Relaxed structures: InAs/In0.625Ga0.375As on InAs(001)

Each layer is strained to the substrate's lattice, and an alloy is one quasirandom cell.

A superlattice of the two layers (As48Ga7In41), relaxed in r2SCAN:
96
Lattice="8.6069 0 0 0 8.6069 0 0 0 35.5147" pbc="T T T"
In 0.01 0 0.809
In 4.293 0 0.858
In 0.012 4.303 0.851
In 4.293 4.303 0.867
As 6.468 0 2.338
As 2.138 0 2.359
As 2.148 4.303 2.378
As 6.461 4.303 2.356
In 2.147 2.147 3.876
In 6.46 2.148 3.862
In 2.147 6.46 3.876
In 6.46 6.459 3.862
As 4.307 2.148 5.375
As 8.603 2.15 5.385
As 4.307 6.458 5.375
As 8.603 6.457 5.385
In 4.305 0 6.89
In 8.605 0 6.895
In 4.305 4.303 6.886
In 8.605 4.303 6.892
As 2.152 0 8.401
As 6.454 0 8.404
As 2.152 4.303 8.402
As 6.455 4.303 8.405
In 2.15 2.15 9.913
In 6.457 2.15 9.916
In 2.15 6.457 9.913
In 6.457 6.457 9.916
As 0 2.144 11.432
As 4.303 2.149 11.422
As 0 6.463 11.432
As 4.303 6.458 11.422
In 4.304 0 12.937
In 4.304 4.303 12.927
In 8.606 4.303 12.931
In 0 0 12.963
As 2.153 4.303 14.435
As 6.453 4.303 14.438
As 2.168 0 14.468
As 6.439 0 14.471
In 2.173 2.168 15.963
In 6.433 2.167 15.969
In 2.173 6.439 15.963
In 6.433 6.439 15.969
As 0.003 2.147 17.443
As 0.003 6.459 17.443
As 4.299 2.241 17.521
As 4.299 6.365 17.521
In 4.3 0 18.949
In 0.002 4.303 18.937
Ga 4.3 4.303 18.912
In 0.003 0 18.954
As 2.268 4.303 20.339
As 6.338 4.303 20.313
As 6.453 0 20.448
As 2.153 0 20.471
In 2.197 2.193 21.922
In 6.413 2.194 21.889
In 2.197 6.414 21.922
In 6.413 6.413 21.889
As 8.588 2.264 23.363
As 8.588 6.343 23.363
As 4.327 2.152 23.484
As 4.327 6.455 23.484
Ga 8.564 4.303 24.749
Ga 4.343 0 24.789
In 8.565 0 24.759
Ga 4.335 4.303 24.771
As 2.144 4.303 25.977
As 2.256 0 26.087
As 6.451 4.303 26.144
As 6.349 0 26.25
In 2.189 2.192 27.521
Ga 6.421 2.188 27.526
In 2.189 6.415 27.521
Ga 6.421 6.419 27.526
As 8.508 2.152 28.856
As 8.508 6.455 28.856
As 4.406 2.264 28.976
As 4.406 6.343 28.976
In 4.347 0 30.371
In 8.563 0 30.363
Ga 4.358 4.303 30.389
In 8.571 4.303 30.363
As 2.255 4.303 31.731
As 2.15 0 31.817
As 6.367 4.303 31.831
As 6.456 0 31.917
In 2.174 2.176 33.302
In 2.174 6.431 33.302
In 6.438 2.176 33.371
In 6.438 6.431 33.371
As 0.021 2.171 34.825
As 0.021 6.436 34.825
As 4.286 2.155 34.87
As 4.286 6.452 34.87
